Relaxed structures: Fm-3m HfN(100) on Fm-3m K2O(111)

5 cells of HfN(100) on 3 of K2O(111), with [001] along [10-1]; the film is strained by +3.1% and −0.8% in the plane and −0.1% along its normal. The learned potential PET-MAD placed the film on the substrate, for up to three pairs of terminations. DFT then relaxed up to 6 Å on each side of the interface, with the rest of the substrate held and the rest of the film rigid, and the same atoms of each slab alone.

The interface (30 Hf, 30 K, 30 N and 15 O atoms), relaxed in r2SCAN+rVV10:
105
Lattice="4.477 0 0 -2.2385 11.6317 0 0 0 44.8" pbc="T T F"
K 2.24 1.284 6.907
K 0.002 5.161 6.907
K 2.24 9.038 6.907
O 0 2.579 7.953
O 2.239 6.456 7.953
O 0 10.333 7.953
K 2.242 3.873 8.861
K 0.003 7.75 8.861
K -2.235 11.627 8.861
K -0.002 2.581 10.685
K 2.236 6.459 10.685
K -0.002 10.336 10.685
O 2.241 3.875 11.6
O 0.003 7.752 11.6
O -2.236 11.629 11.6
K 2.239 1.292 12.495
K 0 5.17 12.495
K 2.239 9.047 12.495
K 0 0 14.323
K 2.239 3.877 14.323
K 0 7.754 14.323
O 2.239 1.292 15.237
O 0 5.17 15.237
O 2.239 9.047 15.237
K 0 2.585 16.151
K 2.239 6.462 16.151
K 0 10.339 16.151
K 2.239 1.292 17.979
K 0 5.17 17.979
K 2.239 9.047 17.979
O 0.007 2.595 18.898
O 2.242 6.446 18.891
O -0.01 10.346 18.864
K 4.458 0.005 19.766
K 2.253 3.884 19.821
K 0.006 7.743 19.79
K 0.032 2.565 21.644
K -0.046 10.363 21.597
K 2.254 6.463 21.678
O 4.439 0.018 22.451
O -0.006 7.761 22.463
O 2.29 3.859 22.596
K 2.161 9.098 23.413
K 2.279 1.307 23.481
K 0.036 5.098 23.479
N 2.566 1.686 26.472
N 0.325 4.039 26.474
N 2.582 6.359 26.493
N 0.356 8.688 26.518
N -1.894 10.985 26.513
Hf 2.562 4.028 26.616
Hf 0.327 1.677 26.655
Hf 0.343 6.397 26.678
Hf 2.594 8.672 26.715
Hf 0.345 10.982 26.681
N 0.334 1.701 28.749
N 2.571 4.027 28.733
Hf 2.572 1.705 28.826
Hf 0.332 4.021 28.817
N 0.341 6.346 28.771
Hf 2.579 6.342 28.84
N 2.584 8.681 28.798
N 0.342 11.003 28.773
Hf 0.346 8.676 28.858
Hf -1.896 11.013 28.851
Hf 0.339 1.702 30.999
Hf 2.576 4.022 30.994
Hf 0.339 6.346 31.007
Hf 2.579 8.677 31.019
Hf 0.34 11.014 31.012
N 2.578 1.701 31.091
N 0.338 4.026 31.086
N 2.577 6.351 31.095
N 0.34 8.68 31.103
N -1.899 11.003 31.101
N 0.339 1.699 33.285
Hf 2.578 1.699 33.285
Hf 0.339 4.026 33.285
N 2.578 4.026 33.285
N 0.339 6.352 33.285
Hf 2.578 6.352 33.285
Hf 0.339 8.678 33.285
N 2.578 8.678 33.285
Hf -1.899 11.005 33.285
N 0.339 11.005 33.285
Hf 0.34 1.7 35.529
Hf 2.579 4.027 35.529
Hf 0.34 6.353 35.529
Hf 2.579 8.679 35.529
Hf 0.34 11.005 35.529
N 2.579 1.699 35.553
N 0.341 4.025 35.553
N 2.579 6.352 35.553
N 0.341 8.678 35.553
N -1.898 11.004 35.553
Hf 2.581 1.699 37.681
Hf 0.343 4.026 37.681
Hf 2.581 6.352 37.681
Hf 0.343 8.678 37.681
Hf -1.896 11.005 37.681
N 0.343 1.699 37.872
N 2.581 4.026 37.872
N 0.342 6.352 37.872
N 2.581 8.678 37.872
N 0.343 11.005 37.872

The strained slab of Fm-3m HfN(100) alone (30 Hf and 30 N atoms), relaxed in r2SCAN+rVV10:
60
Lattice="4.477 0 0 -2.2385 11.6317 0 0 0 25.6" pbc="T T F"
N 2.576 1.701 7.13
N 0.338 4.026 7.131
N 2.576 6.353 7.13
N 0.338 8.679 7.131
N -1.901 11.005 7.13
Hf 0.338 1.7 7.304
Hf 2.576 4.027 7.304
Hf 0.338 6.353 7.304
Hf 2.576 8.679 7.304
Hf 0.338 11.005 7.304
N 0.338 1.703 9.399
N 2.577 4.025 9.399
N 0.338 6.354 9.399
N 2.577 8.681 9.399
N 0.338 11.004 9.399
Hf 2.577 1.698 9.477
Hf 0.338 4.028 9.477
Hf 2.577 6.353 9.477
Hf 0.338 8.679 9.477
Hf -1.9 11.008 9.477
Hf 0.339 1.7 11.642
Hf 2.577 4.029 11.642
Hf 0.339 6.355 11.642
Hf 2.577 8.68 11.642
Hf 0.339 11.009 11.642
N 2.577 1.704 11.731
N 0.339 4.027 11.73
N 2.577 6.355 11.731
N 0.339 8.682 11.73
N -1.9 11.006 11.731
N 0.339 1.702 13.92
Hf 2.578 1.702 13.92
Hf 0.339 4.029 13.92
N 2.578 4.029 13.92
N 0.339 6.355 13.92
Hf 2.578 6.355 13.92
Hf 0.339 8.681 13.92
N 2.578 8.681 13.92
Hf -1.899 11.008 13.92
N 0.339 11.008 13.92
Hf 0.34 1.703 16.165
N 2.579 1.702 16.189
N 0.341 4.028 16.189
Hf 2.579 4.029 16.165
Hf 0.34 6.355 16.165
N 2.579 6.354 16.189
N 0.341 8.681 16.189
Hf 2.579 8.682 16.165
N -1.898 11.007 16.189
Hf 0.34 11.008 16.165
Hf 2.581 1.702 18.316
Hf 0.342 4.028 18.316
Hf 2.581 6.355 18.316
Hf 0.342 8.681 18.316
Hf -1.896 11.007 18.316
N 0.342 1.702 18.508
N 2.581 4.028 18.508
N 0.342 6.355 18.508
N 2.581 8.681 18.508
N 0.342 11.007 18.508
